Relaxed surfaces of Sc3Zr2Si3 (P63/mcm)

Miller indices refer to the conventional cell with roughly a = 8.0 Å, c = 5.7 Å. A slab's termination, or an adsorbate's site, needn't be the most stable one. Unless it was free, the lattice is the bulk crystal's, which may come from another functional.

A (0001) slab (24 Sc, 24 Si and 16 Zr atoms), relaxed in r2SCAN:
64
Lattice="7.9413 0 0 0 13.7548 0 0 0 26.5155" pbc="T T F"
Zr 7.872 9.205 7.634
Zr 3.901 11.427 7.634
Si 2.373 9.572 8.835
Si 6.343 11.06 8.835
Si 7.059 6.942 8.877
Si 3.089 13.69 8.877
Sc 1.035 1.785 9.05
Sc 5.005 5.092 9.05
Si 6.429 2.631 9.083
Si 2.459 4.246 9.083
Sc 1.942 6.883 9.151
Sc 4.959 8.652 9.172
Sc 0.988 11.98 9.172
Sc 5.913 13.749 9.151
Zr 3.969 2.249 10.224
Zr 7.94 4.628 10.224
Zr 7.939 9.187 10.406
Zr 3.969 11.445 10.406
Sc 1.98 0.022 11.818
Sc 6.979 1.698 11.812
Si 1.575 2.726 11.756
Si 5.546 4.152 11.756
Sc 3.008 5.179 11.812
Si 0.855 6.88 11.84
Sc 5.95 6.855 11.818
Si 4.826 13.752 11.84
Sc 2.969 8.577 11.903
Si 5.521 9.56 11.865
Si 1.55 11.072 11.865
Sc 6.94 12.055 11.903
Zr 3.976 2.308 13.225
Zr 0.006 4.569 13.225
Zr 7.936 9.186 13.29
Zr 3.965 11.446 13.29
Sc 1.002 1.7 14.612
Sc 4.972 5.177 14.612
Si 3.116 0.003 14.675
Si 6.391 2.683 14.65
Si 2.421 4.195 14.65
Sc 1.991 6.9 14.698
Si 7.086 6.875 14.675
Sc 4.933 8.576 14.703
Sc 0.962 12.056 14.703
Sc 5.962 13.732 14.698
Si 2.396 9.603 14.76
Si 6.366 11.029 14.76
Zr 3.973 2.31 16.109
Zr 0.002 4.568 16.109
Zr 0.001 9.127 16.292
Zr 3.972 11.505 16.292
Sc 6.953 1.775 17.344
Sc 2.983 5.102 17.344
Sc 2.028 0.005 17.364
Sc 5.999 6.872 17.364
Si 5.483 9.508 17.432
Si 1.512 11.124 17.432
Sc 2.936 8.662 17.466
Sc 6.907 11.97 17.466
Si 4.853 0.064 17.639
Si 0.882 6.813 17.639
Si 1.598 2.695 17.681
Si 5.569 4.183 17.681
Zr 4.04 2.327 18.881
Zr 0.07 4.55 18.881

A (0001) slab (12 Sc, 12 Si and 8 Zr atoms), relaxed in r2SCAN with the first 16 atoms held:
32
Lattice="7.9413 0 0 -3.9707 6.8774 0 0 0 25.0761" pbc="T T F"
Zr 3.971 2.292 10.379
Zr 0 4.585 10.379
Sc 1.941 0 11.818
Si 4.808 0 11.818
Sc -0.971 1.681 11.818
Si 1.567 2.713 11.818
Si -2.404 4.164 11.818
Sc 3 5.196 11.818
Zr 3.971 2.292 13.258
Zr 0 4.585 13.258
Si 3.133 0 14.697
Sc 6 0 14.697
Sc 0.971 1.681 14.697
Si -1.567 2.713 14.697
Si 2.404 4.164 14.697
Sc -3 5.196 14.697
Zr 3.971 2.292 7.593
Zr 0 4.585 7.593
Si 3.119 0 8.81
Si -1.56 2.701 8.81
Si 2.411 4.176 8.81
Sc 5.892 0 9.141
Sc 1.024 1.774 9.141
Sc -2.946 5.103 9.141
Zr 3.971 2.292 16.253
Zr 0 4.585 16.253
Sc 2.052 0 17.444
Si 4.91 0 17.427
Sc -1.026 1.777 17.444
Si 1.516 2.625 17.427
Si -2.455 4.252 17.427
Sc 2.945 5.1 17.444

A (10-10) slab (12 Sc, 12 Si and 8 Zr atoms), relaxed in r2SCAN with the first 12 atoms held:
32
Lattice="5.7578 0 0 0 7.9413 0 0 0 27.0736" pbc="T T F"
Si 1.439 2.404 11.664
Si 4.318 5.537 11.664
Zr 0 0 12.085
Zr 2.879 0 12.085
Sc 4.318 3 12.696
Sc 1.439 4.941 12.696
Si 4.318 0.837 14.377
Sc 1.439 2.029 14.377
Sc 4.318 5.912 14.377
Si 1.439 7.104 14.377
Sc 4.318 3 16.059
Sc 1.439 4.941 16.059
Sc 4.318 2.319 7.453
Sc 1.439 5.623 7.453
Si 1.439 2.975 7.556
Si 4.318 4.966 7.556
Sc 1.439 1.022 9.278
Sc 4.318 6.919 9.278
Zr 0 3.971 9.796
Zr 2.879 3.971 9.796
Si 4.318 1.526 10.105
Si 1.439 6.415 10.105
Zr 0 0 16.731
Zr 2.879 0 16.731
Si 1.439 2.431 17.034
Si 4.318 5.51 17.034
Si 4.318 1.536 18.754
Si 1.439 6.405 18.754
Zr 0 3.971 18.86
Zr 2.879 3.971 18.86
Sc 1.439 1.087 19.396
Sc 4.318 6.854 19.396

A (11-22) slab (30 Sc, 30 Si and 20 Zr atoms), relaxed in r2SCAN:
80
Lattice="9.809 0 0 0 13.7548 0 0 0 25.6705" pbc="T T F"
Si 7.05 0 7.761
Sc 1.758 1.689 7.855
Si 5.951 4.198 7.902
Si 5.951 9.557 7.902
Sc 1.758 12.066 7.855
Zr 8.071 2.504 8.149
Zr 3.298 4.625 8.146
Zr 3.298 9.129 8.146
Zr 8.071 11.251 8.149
Sc 5.831 6.877 8.299
Si 0.602 4.108 8.43
Sc 0.884 6.877 8.449
Si 0.602 9.647 8.43
Si 9.433 0 8.521
Sc 5.09 1.709 8.831
Sc 5.09 12.046 8.831
Si 3.458 6.877 9.741
Sc 8.298 5.11 9.942
Sc 8.298 8.644 9.942
Si 2.872 2.705 10.166
Si 2.872 11.05 10.166
Sc 2.76 0 10.538
Zr 0.12 2.074 10.462
Zr 0.12 11.681 10.462
Sc 7.362 0 10.551
Zr 4.957 4.554 10.572
Zr 4.957 9.201 10.572
Si 7.161 2.715 10.79
Si 7.161 11.04 10.79
Sc 1.775 5.168 11.077
Si 6.524 6.877 11.06
Sc 1.775 8.586 11.077
Si 0.552 0 12.32
Sc 5.117 1.686 12.313
Sc 5.117 12.068 12.313
Si 9.479 4.144 12.46
Si 9.479 9.611 12.46
Zr 1.855 2.432 12.835
Zr 6.759 4.686 12.835
Sc 9.277 6.877 12.784
Zr 6.759 9.068 12.835
Zr 1.855 11.322 12.835
Sc 4.242 6.877 12.887
Si 4.04 4.144 13.21
Si 4.04 9.611 13.21
Si 3.158 0 13.35
Sc 8.402 1.686 13.358
Sc 8.402 12.068 13.358
Sc 1.935 5.168 14.593
Si 6.995 6.877 14.611
Sc 1.935 8.586 14.593
Si 6.358 2.715 14.88
Si 6.358 11.04 14.88
Sc 0.95 0 15.133
Sc 6.157 0 15.119
Zr 8.562 4.554 15.098
Zr 8.562 9.201 15.098
Zr 3.59 2.074 15.209
Zr 3.59 11.681 15.209
Si 0.837 2.705 15.504
Si 0.837 11.05 15.504
Sc 5.221 5.11 15.729
Sc 5.221 8.644 15.729
Si 0.252 6.877 15.93
Sc 8.429 1.709 16.839
Sc 8.429 12.046 16.839
Si 4.086 0 17.149
Si 3.108 4.108 17.24
Sc 2.826 6.877 17.221
Si 3.108 9.647 17.24
Sc 7.688 6.877 17.372
Zr 5.448 2.504 17.522
Zr 0.412 4.625 17.524
Zr 0.412 9.129 17.524
Zr 5.448 11.251 17.522
Sc 1.952 1.689 17.815
Si 7.568 4.198 17.769
Si 7.568 9.557 17.769
Sc 1.952 12.066 17.815
Si 6.469 0 17.91

A (10-12) slab (24 Sc, 24 Si and 16 Zr atoms), relaxed in r2SCAN:
64
Lattice="7.9413 0 0 0 14.9112 0 0 0 25.0623" pbc="T T F"
Si 6.536 4.015 7.598
Si 5.376 11.471 7.598
Sc 1.042 3.26 8.074
Zr 7.732 6.334 8.131
Sc 2.929 10.716 8.074
Zr 4.18 13.79 8.131
Si 3.154 1.639 8.558
Si 0.817 9.095 8.558
Sc 5.936 1.71 8.738
Sc 5.976 9.166 8.738
Zr 4.15 4.352 8.836
Zr 7.762 11.808 8.836
Sc 1.035 0.116 9.417
Sc 2.935 7.571 9.417
Si 5.516 6.67 9.743
Si 6.396 14.126 9.743
Si 1.605 5.218 9.881
Si 2.366 12.673 9.881
Sc 6.989 4.319 10.566
Sc 4.923 11.775 10.566
Zr 3.898 0.052 10.779
Zr 0.072 7.508 10.779
Si 4.824 2.774 11.146
Si 7.088 10.23 11.146
Sc 2.006 2.784 11.19
Sc 1.965 10.24 11.19
Zr 3.858 5.421 11.623
Zr 0.113 12.876 11.623
Sc 6.962 1.209 11.845
Sc 4.95 8.665 11.845
Si 1.585 0.335 12.358
Si 2.386 7.79 12.358
Si 6.357 6.335 12.705
Si 5.555 13.791 12.705
Sc 0.979 5.461 13.217
Sc 2.992 12.916 13.217
Zr 4.083 1.249 13.44
Zr 7.829 8.705 13.44
Si 3.117 3.896 13.916
Sc 5.936 3.886 13.872
Sc 5.976 11.342 13.872
Si 0.853 11.352 13.916
Zr 4.043 6.618 14.284
Zr 7.869 14.073 14.284
Sc 0.952 2.351 14.496
Sc 3.019 9.806 14.496
Si 6.336 1.452 15.181
Si 5.576 8.908 15.181
Si 2.426 -0.001 15.319
Si 1.545 7.455 15.319
Sc 6.906 6.554 15.645
Sc 5.006 14.01 15.645
Zr 3.791 2.318 16.226
Zr 0.179 9.773 16.226
Sc 2.006 4.959 16.325
Sc 1.965 12.415 16.325
Si 4.788 5.031 16.504
Si 7.124 12.486 16.504
Zr 0.21 0.336 16.931
Zr 3.761 7.791 16.931
Sc 6.899 3.409 16.989
Sc 5.013 10.865 16.989
Si 1.405 2.654 17.465
Si 2.565 10.11 17.465
